Relaxed structures: P6/mmm ZrB2(0001) on P63/mmc Li3P(0001)

7 cells of ZrB2(0001) on 4 of Li3P(0001), with [1-540] along [11-20]; the film is strained by +0.8% and +0.8% in the plane and −0.3% along its normal. The learned potential PET-MAD placed the film on the substrate, for up to three pairs of terminations. DFT then relaxed up to 6 Å on each side of the interface, with the rest of the substrate held and the rest of the film rigid, and the same atoms of each slab alone.

The interface (56 B, 72 Li, 24 P and 28 Zr atoms), relaxed in r2SCAN+rVV10:
180
Lattice="8.4421 0 0 -4.221 7.3111 0 0 0 50.4" pbc="T T F"
Li 2.112 1.22 7.295
Li 6.333 1.22 7.295
Li 0.001 4.876 7.295
Li 4.223 4.876 7.295
P -0.001 2.437 8.429
P 4.22 2.437 8.429
P -2.111 6.093 8.429
P 2.11 6.093 8.429
Li 0 0 8.542
Li 4.221 0 8.542
Li -2.111 3.655 8.542
Li 2.11 3.655 8.542
Li 2.109 1.218 9.718
Li 6.33 1.218 9.718
Li -0.002 4.874 9.718
Li 4.219 4.874 9.718
Li -0.002 2.437 10.954
Li 4.219 2.437 10.954
Li -2.113 6.093 10.954
Li 2.108 6.093 10.954
Li 0 0 12.192
Li 4.221 0 12.192
P 2.11 1.219 12.192
P 6.332 1.219 12.192
Li -2.111 3.656 12.192
Li 2.111 3.656 12.192
P 0 4.874 12.192
P 4.221 4.874 12.192
Li 0 2.437 13.443
Li 4.221 2.437 13.443
Li -2.111 6.093 13.443
Li 2.111 6.093 13.443
Li 2.11 1.219 14.708
Li 6.332 1.219 14.708
Li 0 4.874 14.708
Li 4.221 4.874 14.708
Li 0 0 15.959
Li 4.221 0 15.959
P 0 2.437 15.959
P 4.221 2.437 15.959
Li -2.111 3.656 15.959
Li 2.111 3.656 15.959
P -2.111 6.093 15.959
P 2.111 6.093 15.959
Li 2.11 1.219 17.21
Li 6.332 1.219 17.21
Li 0 4.874 17.21
Li 4.221 4.874 17.21
Li 0 2.437 18.475
Li 4.221 2.437 18.475
Li -2.111 6.093 18.475
Li 2.111 6.093 18.475
Li 0 0 19.726
Li 4.221 0 19.726
P 2.11 1.219 19.726
P 6.332 1.219 19.726
Li -2.111 3.656 19.726
Li 2.111 3.656 19.726
P 0 4.874 19.726
P 4.221 4.874 19.726
Li 0 2.437 20.977
Li 4.221 2.437 20.977
Li -2.111 6.093 20.977
Li 2.111 6.093 20.977
Li 2.11 1.219 22.242
Li 6.332 1.219 22.242
Li 0 4.874 22.242
Li 4.221 4.874 22.242
Li -2.098 3.665 23.427
Li 2.098 3.673 23.407
Li -0.005 0.016 23.536
P 0.003 2.461 23.482
P 4.225 2.464 23.492
P -2.127 6.075 23.546
P 2.111 6.073 23.545
Li -0.008 7.304 23.628
Li 4.226 4.777 24.609
Li 6.306 1.349 24.66
Li 2.157 1.405 24.656
Li 0 4.785 24.759
Li 0.012 1.913 25.946
Li 2.45 6.445 25.949
Li -2.447 6.517 25.927
Li 4.242 2.223 26.023
P 6.37 1.245 27.118
P 2.128 1.286 27.121
Li 0.029 7.098 27.161
Li 2.2 3.683 28.138
Li 0.055 0.106 28.167
Li 6.158 3.666 28.19
Li -0.134 2.516 28.5
Li 4.193 1.804 28.575
Li 2.017 6.628 28.639
Li -1.951 6.611 28.651
P 0.078 5.224 28.908
P 4.165 4.899 28.958
Zr 6.877 1.009 31.046
Zr 1.488 1.917 31.045
Zr -0.934 4.079 31.044
Zr 2.065 5.094 31.007
Zr -0.312 7.185 31.046
Zr 4.469 3.068 31.068
Zr -3.416 6.187 31.084
B 5.083 1.29 32.749
B -0.34 2.334 32.748
B 2.664 3.377 32.741
B 0.861 3.722 32.739
B -1.549 5.821 32.749
B 3.257 6.52 32.746
B 1.465 6.86 32.741
B 2.078 0.25 32.757
B 0.248 0.608 32.754
B 3.273 1.64 32.75
B 6.281 2.685 32.753
B 5.68 4.431 32.756
B 3.868 4.778 32.767
B 0.258 5.464 32.753
Zr 6.885 0.947 34.525
Zr 1.465 1.988 34.524
Zr 4.475 3.035 34.521
Zr -0.949 4.081 34.518
Zr 2.063 5.121 34.519
Zr -3.363 6.166 34.52
Zr -0.344 7.209 34.519
B 2.065 0.248 36.283
B 0.256 0.597 36.283
B 5.08 1.293 36.283
B 3.271 1.641 36.283
B -0.347 2.337 36.283
B 6.286 2.685 36.283
B 2.668 3.382 36.283
B 0.859 3.73 36.283
B 5.683 4.426 36.283
B 3.874 4.774 36.283
B 0.256 5.471 36.283
B -1.553 5.819 36.283
B 3.271 6.515 36.283
B 1.462 6.863 36.283
Zr 6.889 0.945 38.052
Zr 1.462 1.989 38.052
Zr 4.477 3.034 38.052
Zr -0.95 4.078 38.052
Zr 2.065 5.122 38.052
Zr -3.362 6.167 38.052
Zr -0.347 7.211 38.052
B 2.065 0.248 39.806
B 0.256 0.596 39.806
B 5.08 1.292 39.806
B 3.271 1.64 39.806
B -0.347 2.337 39.806
B 6.286 2.685 39.806
B 2.668 3.381 39.806
B 0.859 3.729 39.806
B 5.683 4.426 39.806
B 3.874 4.774 39.806
B 0.256 5.47 39.806
B -1.553 5.818 39.806
B 3.271 6.514 39.806
B 1.462 6.862 39.806
Zr 6.888 0.943 41.589
Zr 1.461 1.987 41.589
Zr 4.476 3.032 41.589
Zr -0.951 4.076 41.589
Zr 2.064 5.12 41.589
Zr -3.363 6.165 41.589
Zr -0.348 7.209 41.589
B 2.064 0.245 43.205
B 0.257 0.596 43.207
B 5.08 1.29 43.205
B 3.272 1.641 43.207
B -0.348 2.334 43.205
B 6.287 2.685 43.207
B 2.668 3.379 43.205
B 0.86 3.73 43.207
B 5.683 4.423 43.205
B 3.875 4.774 43.207
B 0.255 5.468 43.205
B -1.552 5.818 43.207
B 3.271 6.512 43.205
B 1.463 6.863 43.207

The strained slab of P6/mmm ZrB2(0001) alone (56 B and 28 Zr atoms), relaxed in r2SCAN+rVV10:
84
Lattice="8.4421 0 0 -4.221 7.3111 0 0 0 25.6" pbc="T T F"
Zr 6.898 0.938 6.742
Zr 1.471 1.983 6.742
Zr 4.486 3.027 6.742
Zr -0.941 4.072 6.742
Zr 2.074 5.116 6.742
Zr -3.353 6.16 6.742
Zr -0.338 7.205 6.742
B 2.078 0.239 8.427
B 0.26 0.593 8.427
B 5.093 1.284 8.427
B 3.275 1.637 8.427
B -0.334 2.328 8.427
B 6.29 2.682 8.427
B 2.681 3.373 8.427
B 0.863 3.726 8.427
B 5.696 4.417 8.427
B 3.878 4.771 8.427
B 0.269 5.462 8.427
B -1.549 5.815 8.427
B 3.284 6.506 8.427
B 1.466 6.859 8.427
Zr 6.898 0.938 10.197
Zr 1.47 1.983 10.197
Zr 4.486 3.027 10.197
Zr -0.942 4.072 10.197
Zr 2.074 5.116 10.197
Zr -3.353 6.16 10.197
Zr -0.338 7.205 10.197
B 2.074 0.242 11.961
B 0.264 0.59 11.961
B 5.089 1.286 11.961
B 3.28 1.635 11.961
B -0.339 2.331 11.961
B 6.295 2.679 11.961
B 2.677 3.375 11.961
B 0.868 3.723 11.961
B 5.692 4.42 11.961
B 3.883 4.768 11.961
B 0.264 5.464 11.961
B -1.545 5.812 11.961
B 3.28 6.509 11.961
B 1.471 6.857 11.961
Zr 6.898 0.938 13.729
Zr 1.471 1.983 13.729
Zr 4.486 3.027 13.729
Zr -0.942 4.072 13.729
Zr 2.074 5.116 13.729
Zr -3.353 6.16 13.729
Zr -0.338 7.205 13.729
B 2.074 0.241 15.484
B 0.265 0.589 15.484
B 5.089 1.286 15.484
B 3.279 1.634 15.484
B -0.338 2.33 15.484
B 6.295 2.678 15.484
B 2.677 3.375 15.484
B 0.867 3.723 15.484
B 5.692 4.419 15.484
B 3.882 4.767 15.484
B 0.265 5.464 15.484
B -1.545 5.811 15.484
B 3.28 6.508 15.484
B 1.47 6.856 15.484
Zr 6.897 0.936 17.267
Zr 1.47 1.981 17.267
Zr 4.485 3.025 17.267
Zr -0.942 4.07 17.267
Zr 2.073 5.114 17.267
Zr -3.354 6.159 17.267
Zr -0.339 7.203 17.267
B 2.073 0.239 18.883
B 0.266 0.59 18.885
B 5.088 1.283 18.883
B 3.281 1.634 18.885
B -0.339 2.328 18.883
B 6.296 2.679 18.885
B 2.676 3.372 18.883
B 0.869 3.723 18.885
B 5.691 4.417 18.883
B 3.884 4.768 18.885
B 0.264 5.461 18.883
B -1.543 5.812 18.885
B 3.279 6.506 18.883
B 1.472 6.856 18.885

The interface (56 B, 72 Li, 24 P and 28 Zr atoms), relaxed in r2SCAN+rVV10:
180
Lattice="8.4421 0 0 -4.221 7.3111 0 0 0 50.4" pbc="T T F"
Li 2.112 1.22 7.569
Li 6.333 1.22 7.569
Li 0.001 4.876 7.569
Li 4.223 4.876 7.569
P -0.001 2.437 8.704
P 4.22 2.437 8.704
P -2.111 6.093 8.704
P 2.11 6.093 8.704
Li 0 0 8.817
Li 4.221 0 8.817
Li -2.111 3.655 8.817
Li 2.11 3.655 8.817
Li 2.109 1.218 9.993
Li 6.33 1.218 9.993
Li -0.002 4.874 9.993
Li 4.219 4.874 9.993
Li -0.002 2.437 11.229
Li 4.219 2.437 11.229
Li -2.113 6.093 11.229
Li 2.108 6.093 11.229
Li 0 0 12.467
Li 4.221 0 12.467
P 2.11 1.219 12.467
P 6.332 1.219 12.467
Li -2.111 3.656 12.467
Li 2.111 3.656 12.467
P 0 4.874 12.467
P 4.221 4.874 12.467
Li 0 2.437 13.718
Li 4.221 2.437 13.718
Li -2.111 6.093 13.718
Li 2.111 6.093 13.718
Li 2.11 1.219 14.982
Li 6.332 1.219 14.982
Li 0 4.874 14.982
Li 4.221 4.874 14.982
Li 0 0 16.233
Li 4.221 0 16.233
P 0 2.437 16.233
P 4.221 2.437 16.233
Li -2.111 3.656 16.233
Li 2.111 3.656 16.233
P -2.111 6.093 16.233
P 2.111 6.093 16.233
Li 2.11 1.219 17.485
Li 6.332 1.219 17.485
Li 0 4.874 17.485
Li 4.221 4.874 17.485
Li 0 2.437 18.749
Li 4.221 2.437 18.749
Li -2.111 6.093 18.749
Li 2.111 6.093 18.749
Li 0 0 20
Li 4.221 0 20
P 2.11 1.219 20
P 6.332 1.219 20
Li -2.111 3.656 20
Li 2.111 3.656 20
P 0 4.874 20
P 4.221 4.874 20
Li 0 2.437 21.252
Li 4.221 2.437 21.252
Li -2.111 6.093 21.252
Li 2.111 6.093 21.252
Li 2.11 1.219 22.516
Li 6.332 1.219 22.516
Li 0 4.874 22.516
Li 4.221 4.874 22.516
Li 0.013 0.007 23.68
P -2.113 6.119 23.746
P 2.119 6.103 23.731
Li 4.233 0.011 23.781
P 0.027 2.431 23.801
P 4.219 2.437 23.761
Li -2.107 3.662 23.788
Li 2.115 3.665 23.765
Li 0.101 4.969 24.936
Li 6.411 1.074 24.97
Li 2.155 1.232 24.964
Li 4.069 4.982 24.956
Li 4.721 2.724 26.187
Li -2.127 5.572 26.188
Li -0.392 2.79 26.327
Li 2.013 6.034 26.515
P -0.119 5.03 27.337
P 6.352 1.292 27.405
P 4.242 4.842 27.388
Li -4.204 7.283 27.42
Li -1.9 3.686 28.389
Li 1.71 3.803 28.415
Li 4.252 2.659 28.675
Li 0.527 7.08 28.668
Li -2.183 6.088 28.8
P 2.081 1.241 28.853
Li -0.585 1.647 29.328
Li 3.108 5.784 29.351
B 3.065 0.939 30.621
B 1.236 1.302 30.687
B 6.043 2.029 30.747
B 6.661 0.2 30.763
B 0.639 3.079 30.776
B -1.17 3.397 30.774
B 3.662 4.063 30.811
B 1.846 4.417 30.795
B -1.761 5.099 30.807
B 4.86 5.452 30.807
B 1.245 6.134 30.766
B -0.562 6.456 30.78
B 4.226 7.167 30.8
B 4.284 2.368 30.851
Zr 4.851 0.598 32.426
Zr -0.568 1.632 32.431
Zr 2.453 2.678 32.479
Zr 5.471 3.736 32.507
Zr 0.034 4.775 32.489
Zr 3.046 5.8 32.505
Zr -2.377 6.858 32.462
B 6.668 0.246 34.236
B 3.054 0.939 34.229
B 1.237 1.287 34.233
B 6.067 1.978 34.233
B 4.257 2.327 34.242
B 0.639 3.026 34.234
B -1.17 3.371 34.243
B 3.655 4.07 34.247
B 1.842 4.422 34.248
B -1.77 5.119 34.243
B 4.86 5.471 34.245
B 1.243 6.168 34.242
B -0.567 6.513 34.234
B 4.259 7.211 34.237
Zr 4.86 0.592 36.002
Zr -0.567 1.636 36.002
Zr 2.448 2.681 36.002
Zr 5.463 3.725 36.002
Zr 0.036 4.769 36.002
Zr 3.051 5.814 36.002
Zr -2.376 6.858 36.002
B 6.669 0.244 37.771
B 3.051 0.94 37.771
B 1.242 1.288 37.771
B 6.066 1.984 37.771
B 4.257 2.333 37.771
B 0.639 3.029 37.771
B -1.17 3.377 37.771
B 3.654 4.073 37.771
B 1.845 4.421 37.771
B -1.773 5.118 37.771
B 4.86 5.466 37.771
B 1.242 6.162 37.771
B -0.567 6.51 37.771
B 4.257 7.207 37.771
Zr 4.859 0.591 39.516
Zr -0.568 1.635 39.516
Zr 2.447 2.68 39.516
Zr 5.462 3.724 39.516
Zr 0.035 4.768 39.516
Zr 3.05 5.813 39.516
Zr -2.377 6.857 39.516
B 6.667 0.241 41.323
B 3.049 0.938 41.322
B 1.24 1.285 41.323
B 6.064 1.982 41.322
B 4.255 2.33 41.323
B 0.637 3.027 41.322
B -1.172 3.374 41.323
B 3.652 4.071 41.322
B 1.843 4.419 41.323
B -1.775 5.116 41.322
B 4.858 5.463 41.323
B 1.24 6.16 41.322
B -0.569 6.507 41.323
B 4.255 7.205 41.322
Zr 4.858 0.592 43.018
Zr -0.569 1.636 43.018
Zr 2.446 2.68 43.018
Zr 5.461 3.725 43.018
Zr 0.034 4.769 43.018
Zr 3.049 5.814 43.018
Zr -2.378 6.858 43.018

The strained slab of P6/mmm ZrB2(0001) alone (56 B and 28 Zr atoms), relaxed in r2SCAN+rVV10:
84
Lattice="8.4421 0 0 -4.221 7.3111 0 0 0 25.6" pbc="T T F"
B 6.686 0.252 6.668
B 3.078 0.948 6.668
B 1.259 1.297 6.668
B 6.093 1.992 6.668
B 4.274 2.341 6.668
B 0.666 3.037 6.668
B -1.153 3.385 6.668
B 3.681 4.081 6.668
B 1.862 4.43 6.668
B -1.746 5.125 6.668
B 4.877 5.474 6.668
B 1.269 6.17 6.668
B -0.55 6.519 6.668
B -4.158 7.214 6.668
Zr 4.882 0.6 8.3
Zr -0.545 1.645 8.3
Zr 2.47 2.689 8.3
Zr 5.485 3.733 8.3
Zr 0.058 4.778 8.3
Zr 3.073 5.822 8.3
Zr -2.354 6.867 8.3
B 6.689 0.252 10.102
B 3.075 0.948 10.102
B 1.261 1.297 10.102
B 6.09 1.992 10.102
B 4.277 2.341 10.102
B 0.663 3.037 10.102
B -1.151 3.385 10.102
B 3.678 4.081 10.102
B 1.864 4.43 10.102
B -1.749 5.126 10.102
B 4.879 5.474 10.102
B 1.266 6.17 10.102
B -0.548 6.519 10.102
B -4.161 7.215 10.102
Zr 4.882 0.6 11.87
Zr -0.545 1.645 11.87
Zr 2.47 2.689 11.87
Zr 5.485 3.734 11.87
Zr 0.058 4.778 11.87
Zr 3.073 5.822 11.87
Zr -2.354 6.867 11.87
B 6.691 0.252 13.639
B 3.073 0.948 13.639
B 1.264 1.297 13.639
B 6.088 1.993 13.639
B 4.279 2.341 13.639
B 0.661 3.037 13.639
B -1.148 3.385 13.639
B 3.676 4.082 13.639
B 1.867 4.43 13.639
B -1.751 5.126 13.639
B 4.882 5.474 13.639
B 1.264 6.171 13.639
B -0.545 6.519 13.639
B -4.163 7.215 13.639
Zr 4.88 0.599 15.384
Zr -0.547 1.643 15.384
Zr 2.468 2.688 15.384
Zr 5.483 3.732 15.384
Zr 0.056 4.777 15.384
Zr 3.071 5.821 15.384
Zr -2.356 6.866 15.384
B 6.689 0.249 17.191
B 3.071 0.946 17.191
B 1.262 1.294 17.191
B 6.086 1.991 17.191
B 4.277 2.338 17.191
B 0.659 3.035 17.191
B -1.15 3.383 17.191
B 3.674 4.08 17.191
B 1.865 4.427 17.191
B -1.753 5.124 17.191
B 4.88 5.471 17.191
B 1.262 6.168 17.191
B -0.547 6.516 17.191
B 4.277 7.213 17.191
Zr 4.879 0.6 18.886
Zr -0.548 1.644 18.886
Zr 2.467 2.689 18.886
Zr 5.482 3.733 18.886
Zr 0.055 4.778 18.886
Zr 3.07 5.822 18.886
Zr -2.357 6.867 18.886
